Relaxed structures: P42/mnm SnO2(100) on R-3m TlBiS2(10-11)

4 cells of SnO2(100) on 2 of TlBiS2(10-11), with [012] along [01-1-1]; the film is strained by +3.6% and −3.2% in the plane and −0.1% along its normal. The learned potential PET-MAD placed the film on the substrate, for up to three pairs of terminations. DFT then relaxed up to 6 Å on each side of the interface, with the rest of the substrate held and the rest of the film rigid, and the same atoms of each slab alone.

The interface (14 Bi, 64 O, 28 S, 32 Sn and 14 Tl atoms), relaxed in r2SCAN+rVV10:
152
Lattice="-2.0503 7.4457 0 -8.201 0 0 0 0 57.6" pbc="T T F"
Bi -2.099 0.18 6.604
S -8.294 1.586 7.201
S -4.014 1.685 7.222
Tl -6.294 3.982 7.886
Tl -2.002 3.846 8.066
S -4.164 6.234 8.805
S -8.173 6.236 9.024
Bi -8.117 0.533 9.776
Bi -4.205 0.542 9.781
S -6.191 2.346 10.586
S -2.024 2.342 10.715
Tl -4.061 4.545 11.572
Tl -8.208 4.634 11.572
S -6.151 6.89 12.396
S -2.05 6.89 12.396
Bi -6.151 1.182 13.315
Bi -2.05 1.182 13.315
S -8.201 2.92 14.234
S -4.101 2.92 14.234
Tl -6.151 5.188 15.068
Tl -2.05 5.188 15.068
S -6.151 0.009 15.902
S -2.05 0.009 15.902
Bi -8.201 1.747 16.821
Bi -4.101 1.747 16.821
S -6.151 3.485 17.74
S -2.05 3.485 17.74
Tl -8.201 5.752 18.574
Tl -4.101 5.752 18.574
S -8.201 0.574 19.408
S -4.101 0.574 19.408
Bi -6.151 2.312 20.327
Bi -2.05 2.312 20.327
S -8.201 4.049 21.246
S -4.101 4.049 21.246
Tl -6.151 6.317 22.08
Tl -2.05 6.317 22.08
S -6.151 1.138 22.914
S -2.05 1.138 22.914
Bi -8.201 2.876 23.833
Bi -4.101 2.876 23.833
S -6.151 4.614 24.752
S -2.05 4.614 24.752
Tl -8.171 6.98 25.646
Tl -4.008 6.946 25.653
S -8.09 1.762 26.412
S -4.01 1.751 26.478
Bi -2.022 3.471 27.318
Bi -5.919 3.622 27.307
S -3.994 5.311 28.2
S -8.039 5.099 28.405
Tl -7.936 0.041 29.092
S -1.801 2.084 29.624
Tl -5.988 7.06 29.796
S -5.935 2.711 30.688
Bi -8.329 3.678 30.703
O -8.438 7.173 31.947
O -3.02 3.696 32.115
O -5.748 5.676 32.063
O -0.546 1.847 32.215
Sn -4.925 3.937 32.75
Sn -7.914 0.287 33.131
Sn -2.336 2.155 33.145
Sn -7.445 5.876 33.115
O -1.717 0.306 33.842
O -4.297 2.175 33.834
O -6.857 4.06 33.843
O -9.39 5.948 33.975
O -4 4.993 34.474
O -7.002 1.338 34.574
O -1.397 3.164 34.611
O -6.55 6.918 34.579
Sn -7.696 3.061 35.44
Sn -2.129 4.874 35.422
Sn -4.651 6.691 35.386
Sn -5.117 1.2 35.451
O -3.237 0.989 36.297
O -5.834 2.873 36.337
O -8.42 4.728 36.339
O -2.791 6.574 36.328
O -6.087 0.074 36.898
O -8.648 1.925 36.891
O -3.039 3.771 36.889
O -5.592 5.637 36.883
Sn -7.964 0.24 37.794
Sn -2.325 2.102 37.794
Sn -4.888 3.963 37.794
Sn -7.451 5.825 37.794
O -1.616 0.435 38.727
O -4.178 2.297 38.727
O -6.741 4.158 38.727
O -9.304 6.02 38.727
O -6.998 1.366 39.235
O -1.36 3.228 39.235
O -3.923 5.089 39.235
O -6.485 6.951 39.235
Sn -5.145 1.171 40.168
Sn -7.708 3.033 40.168
Sn -2.069 4.894 40.168
Sn -4.632 6.756 40.168
O -3.291 0.978 41.099
O -5.854 2.839 41.099
O -8.416 4.7 41.099
O -2.778 6.562 41.099
O -6.11 0.046 41.609
O -8.673 1.908 41.609
O -3.035 3.769 41.609
O -5.598 5.63 41.609
Sn -7.964 0.24 42.541
Sn -2.325 2.102 42.541
Sn -4.888 3.963 42.541
Sn -7.451 5.825 42.541
O -1.616 0.435 43.475
O -4.178 2.297 43.475
O -6.741 4.158 43.475
O -9.304 6.02 43.475
O -6.998 1.366 43.982
O -1.36 3.228 43.982
O -3.923 5.089 43.982
O -6.485 6.951 43.982
Sn -5.145 1.171 44.915
Sn -7.708 3.033 44.915
Sn -2.069 4.894 44.915
Sn -4.632 6.756 44.915
O -3.288 0.98 45.834
O -5.85 2.842 45.834
O -8.413 4.703 45.834
O -2.775 6.565 45.834
O -6.105 0.055 46.37
O -8.667 1.916 46.37
O -3.029 3.777 46.37
O -5.592 5.639 46.37
Sn -7.967 0.235 47.283
Sn -2.329 2.097 47.283
Sn -4.891 3.958 47.283
Sn -7.454 5.82 47.283
O -1.646 0.39 48.174
O -4.209 2.251 48.174
O -6.772 4.112 48.174
O -9.335 5.974 48.174
O -7.091 1.266 48.819
O -1.452 3.128 48.819
O -4.015 4.989 48.819
O -6.578 6.851 48.819
Sn -5.112 1.212 49.674
Sn -7.675 3.074 49.674
Sn -2.037 4.935 49.674
Sn -4.6 6.797 49.674
O -3.471 0.76 50.718
O -6.033 2.621 50.718
O -8.596 4.483 50.718
O -2.958 6.344 50.718

The slab of R-3m TlBiS2(10-11) alone (14 Bi, 28 S and 14 Tl atoms), relaxed in r2SCAN+rVV10:
56
Lattice="-2.0503 7.4457 0 -8.201 0 0 0 0 38.4" pbc="T T F"
Bi -2.099 0.18 7.23
S -8.294 1.586 7.827
S -4.014 1.685 7.848
Tl -6.294 3.982 8.511
Tl -2.002 3.846 8.692
S -4.164 6.234 9.43
S -8.173 6.236 9.65
Bi -8.117 0.533 10.402
Bi -4.205 0.542 10.406
S -6.191 2.346 11.211
S -2.024 2.342 11.34
Tl -4.061 4.545 12.198
Tl -8.208 4.634 12.198
S -6.151 6.89 13.022
S -2.05 6.89 13.022
Bi -6.151 1.182 13.941
Bi -2.05 1.182 13.941
S -8.201 2.92 14.86
S -4.101 2.92 14.86
Tl -6.151 5.188 15.694
Tl -2.05 5.188 15.694
S -6.151 0.009 16.528
S -2.05 0.009 16.528
Bi -8.201 1.747 17.447
Bi -4.101 1.747 17.447
S -6.151 3.485 18.366
S -2.05 3.485 18.366
Tl -8.201 5.752 19.2
Tl -4.101 5.752 19.2
S -8.201 0.574 20.034
S -4.101 0.574 20.034
Bi -6.151 2.312 20.953
Bi -2.05 2.312 20.953
S -8.201 4.049 21.872
S -4.101 4.049 21.872
Tl -6.151 6.317 22.706
Tl -2.05 6.317 22.706
S -6.151 1.138 23.54
S -2.05 1.138 23.54
Bi -8.201 2.876 24.459
Bi -4.101 2.876 24.459
S -6.151 4.614 25.378
S -2.05 4.614 25.378
Tl -8.238 6.944 26.19
Tl -4.076 6.866 26.21
S -8.211 1.73 27.051
S -4.074 1.72 27.2
Bi -6.053 3.513 27.996
Bi -2.141 3.536 28.006
S -4.129 5.261 28.772
S -8.143 5.272 28.965
Tl -8.251 0.205 29.682
Tl -3.962 0.1 29.822
S -6.224 2.354 30.544
S -1.964 2.466 30.584
Bi -8.145 3.869 31.158

The strained slab of P42/mnm SnO2(100) alone (64 O and 32 Sn atoms), relaxed in r2SCAN+rVV10:
96
Lattice="-2.0503 7.4457 0 -8.201 0 0 0 0 32" pbc="T T F"
O -8.634 1.727 6.648
O -2.996 3.588 6.648
O -5.559 5.449 6.648
O -8.121 7.311 6.648
Sn -7.719 0.313 7.688
Sn -2.081 2.175 7.688
Sn -4.644 4.036 7.688
Sn -7.207 5.897 7.688
O -1.508 0.365 8.54
O -4.071 2.226 8.54
O -6.634 4.087 8.54
O -9.197 5.949 8.54
O -6.827 1.351 9.187
O -1.189 3.212 9.187
O -3.752 5.074 9.187
O -6.315 6.935 9.187
Sn -4.945 1.2 10.076
Sn -7.507 3.061 10.076
Sn -1.869 4.923 10.076
Sn -4.432 6.784 10.076
O -3.082 1.019 10.989
O -5.645 2.881 10.989
O -8.207 4.742 10.989
O -2.569 6.604 10.989
O -5.902 0.083 11.524
O -8.465 1.944 11.524
O -2.826 3.806 11.524
O -5.389 5.667 11.524
Sn -7.761 0.272 12.441
Sn -2.123 2.134 12.441
Sn -4.686 3.995 12.441
Sn -7.249 5.857 12.441
O -1.413 0.467 13.375
O -3.976 2.329 13.375
O -6.539 4.19 13.375
O -9.102 6.052 13.375
O -6.796 1.398 13.882
O -1.157 3.26 13.882
O -3.72 5.121 13.882
O -6.283 6.983 13.882
Sn -4.942 1.204 14.816
Sn -7.505 3.065 14.816
Sn -1.867 4.926 14.816
Sn -4.43 6.788 14.816
O -3.088 1.01 15.747
O -5.651 2.871 15.747
O -8.214 4.732 15.747
O -2.576 6.594 15.747
O -5.908 0.078 16.257
O -8.471 1.94 16.257
O -2.832 3.801 16.257
O -5.395 5.662 16.257
Sn -7.761 0.272 17.189
Sn -2.123 2.134 17.189
Sn -4.686 3.995 17.189
Sn -7.249 5.857 17.189
O -1.413 0.467 18.122
O -3.976 2.329 18.122
O -6.539 4.19 18.122
O -9.102 6.052 18.122
O -6.796 1.398 18.63
O -1.157 3.26 18.63
O -3.72 5.121 18.63
O -6.283 6.983 18.63
Sn -4.942 1.204 19.563
Sn -7.505 3.065 19.563
Sn -1.867 4.926 19.563
Sn -4.43 6.788 19.563
O -3.085 1.012 20.481
O -5.648 2.874 20.481
O -8.211 4.735 20.481
O -2.573 6.597 20.481
O -5.902 0.087 21.017
O -8.465 1.948 21.017
O -2.827 3.809 21.017
O -5.389 5.671 21.017
Sn -7.764 0.267 21.93
Sn -2.126 2.129 21.93
Sn -4.689 3.99 21.93
Sn -7.252 5.851 21.93
O -1.444 0.421 22.821
O -4.007 2.283 22.821
O -6.569 4.144 22.821
O -9.132 6.006 22.821
O -6.888 1.298 23.466
O -1.25 3.16 23.466
O -3.813 5.021 23.466
O -6.375 6.883 23.466
Sn -4.91 1.244 24.322
Sn -7.473 3.106 24.322
Sn -1.835 4.967 24.322
Sn -4.397 6.829 24.322
O -3.268 0.792 25.366
O -5.831 2.653 25.366
O -8.394 4.515 25.366
O -2.756 6.376 25.366

The interface (14 Bi, 64 O, 28 S, 32 Sn and 14 Tl atoms), relaxed in r2SCAN+rVV10:
152
Lattice="-2.0503 7.4457 0 -8.201 0 0 0 0 57.6" pbc="T T F"
Tl -8.234 3.747 6.774
S -6.239 5.718 7.694
S -1.96 5.726 7.693
Bi -8.207 7.311 8.508
Bi -4.135 7.363 8.572
S -8.282 1.827 9.396
S -4.013 1.772 9.422
Tl -6.093 3.992 10.16
Tl -2.084 4.022 10.215
S -8.19 6.404 10.969
S -4.109 6.394 10.973
Bi -8.197 0.733 11.944
Bi -4.101 0.701 11.914
S -6.151 2.356 12.914
S -2.05 2.356 12.914
Tl -8.201 4.623 13.748
Tl -4.101 4.623 13.748
S -6.151 6.89 14.582
S -2.05 6.89 14.582
Bi -6.151 1.182 15.501
Bi -2.05 1.182 15.501
S -8.201 2.92 16.42
S -4.101 2.92 16.42
Tl -6.151 5.188 17.254
Tl -2.05 5.188 17.254
S -6.151 0.009 18.088
S -2.05 0.009 18.088
Bi -8.201 1.747 19.007
Bi -4.101 1.747 19.007
S -6.151 3.485 19.926
S -2.05 3.485 19.926
Tl -8.201 5.752 20.76
Tl -4.101 5.752 20.76
S -8.201 0.574 21.594
S -4.101 0.574 21.594
Bi -6.151 2.312 22.513
Bi -2.05 2.312 22.513
S -8.201 4.049 23.432
S -4.101 4.049 23.432
Tl -6.151 6.317 24.266
Tl -2.05 6.317 24.266
S -6.151 1.138 25.1
S -2.05 1.138 25.1
Bi -4.126 2.815 26.049
Bi -8.178 2.816 26.091
S -2.12 4.481 27.049
S -6.085 4.51 27.08
Tl -8.25 6.98 27.633
Tl -4.036 6.933 27.889
S -4.062 1.617 28.595
S -8.266 1.715 28.622
Bi -1.991 3.461 29.461
Bi -6.248 3.668 29.684
S -8.237 5.26 29.857
S -4.217 5.235 30.675
Tl -4.116 0.153 30.971
O -1.525 0.871 32.03
O -4.066 2.434 32.147
O -6.802 4.179 32.217
O -9.376 6.255 32.168
Sn -4.917 4.106 32.968
Sn -8.111 0.305 33.148
Sn -7.609 5.844 33.053
Sn -2.393 2.2 33.237
O -6.112 0.254 33.929
O -2.988 4.008 33.929
O -5.618 5.84 33.902
O -8.643 2.105 33.997
O -3.315 1.111 34.639
O -5.828 3.029 34.58
O -8.459 4.861 34.611
O -2.87 6.705 34.615
Sn -5.22 1.298 35.459
Sn -7.718 3.172 35.473
Sn -2.131 5.008 35.503
Sn -4.742 6.825 35.503
O -7.074 1.468 36.391
O -1.427 3.313 36.382
O -4.006 5.161 36.393
O -6.597 7.04 36.383
O -1.703 0.513 36.947
O -4.254 2.388 36.941
O -6.805 4.266 36.939
O -9.38 6.118 36.939
Sn -8.031 0.343 37.853
Sn -2.393 2.205 37.853
Sn -4.955 4.066 37.853
Sn -7.518 5.928 37.853
O -6.178 0.148 38.786
O -8.741 2.01 38.786
O -3.102 3.871 38.786
O -5.665 5.732 38.786
O -3.358 1.079 39.294
O -5.921 2.94 39.294
O -8.484 4.801 39.294
O -2.846 6.663 39.294
Sn -5.211 1.273 40.227
Sn -7.774 3.135 40.227
Sn -2.136 4.996 40.227
Sn -4.699 6.858 40.227
O -7.065 1.467 41.158
O -1.427 3.329 41.158
O -3.99 5.19 41.158
O -6.553 7.052 41.158
O -1.683 0.537 41.668
O -4.246 2.399 41.668
O -6.809 4.26 41.668
O -9.372 6.122 41.668
Sn -8.031 0.343 42.6
Sn -2.393 2.205 42.6
Sn -4.955 4.066 42.6
Sn -7.518 5.928 42.6
O -6.178 0.148 43.534
O -8.741 2.01 43.534
O -3.102 3.871 43.534
O -5.665 5.732 43.534
O -3.358 1.079 44.041
O -5.921 2.94 44.041
O -8.484 4.801 44.041
O -2.846 6.663 44.041
Sn -5.211 1.273 44.974
Sn -7.774 3.135 44.974
Sn -2.136 4.996 44.974
Sn -4.699 6.858 44.974
O -7.069 1.465 45.892
O -1.431 3.326 45.892
O -3.993 5.188 45.892
O -6.556 7.049 45.892
O -1.689 0.529 46.429
O -4.252 2.39 46.429
O -6.815 4.252 46.429
O -9.377 6.113 46.429
Sn -8.028 0.348 47.342
Sn -2.389 2.21 47.342
Sn -4.952 4.071 47.342
Sn -7.515 5.933 47.342
O -6.147 0.194 48.233
O -8.71 2.055 48.233
O -3.072 3.917 48.233
O -5.635 5.778 48.233
O -3.266 1.179 48.877
O -5.829 3.04 48.877
O -8.391 4.902 48.877
O -2.753 6.763 48.877
Sn -5.244 1.233 49.733
Sn -7.807 3.094 49.733
Sn -2.168 4.955 49.733
Sn -4.731 6.817 49.733
O -6.886 1.685 50.777
O -1.247 3.547 50.777
O -3.81 5.408 50.777
O -6.373 7.269 50.777

The slab of R-3m TlBiS2(10-11) alone (14 Bi, 28 S and 14 Tl atoms), relaxed in r2SCAN+rVV10:
56
Lattice="-2.0503 7.4457 0 -8.201 0 0 0 0 38.4" pbc="T T F"
Tl -8.234 3.747 6.968
S -6.239 5.718 7.888
S -1.96 5.726 7.887
Bi -8.207 7.311 8.702
Bi -4.135 7.363 8.765
S -8.282 1.827 9.59
S -4.013 1.772 9.616
Tl -6.093 3.992 10.354
Tl -2.084 4.022 10.409
S -8.19 6.404 11.163
S -4.109 6.394 11.167
Bi -8.197 0.733 12.138
Bi -4.101 0.701 12.108
S -6.151 2.356 13.108
S -2.05 2.356 13.108
Tl -8.201 4.623 13.942
Tl -4.101 4.623 13.942
S -6.151 6.89 14.776
S -2.05 6.89 14.776
Bi -6.151 1.182 15.695
Bi -2.05 1.182 15.695
S -8.201 2.92 16.614
S -4.101 2.92 16.614
Tl -6.151 5.188 17.448
Tl -2.05 5.188 17.448
S -6.151 0.009 18.282
S -2.05 0.009 18.282
Bi -8.201 1.747 19.201
Bi -4.101 1.747 19.201
S -6.151 3.485 20.12
S -2.05 3.485 20.12
Tl -8.201 5.752 20.954
Tl -4.101 5.752 20.954
S -8.201 0.574 21.788
S -4.101 0.574 21.788
Bi -6.151 2.312 22.707
Bi -2.05 2.312 22.707
S -8.201 4.049 23.626
S -4.101 4.049 23.626
Tl -6.151 6.317 24.46
Tl -2.05 6.317 24.46
S -6.151 1.138 25.294
S -2.05 1.138 25.294
Bi -4.104 2.771 26.248
Bi -8.195 2.797 26.28
S -6.157 4.54 27.215
S -2.045 4.55 27.212
Tl -4.054 6.931 27.997
Tl -8.254 6.967 28.05
S -4.026 1.7 28.812
S -8.277 1.755 28.799
Bi -2.012 3.574 29.626
Bi -6.142 3.642 29.692
S -8.121 5.242 30.513
S -4.185 5.248 30.506
Tl -6.117 7.205 31.383
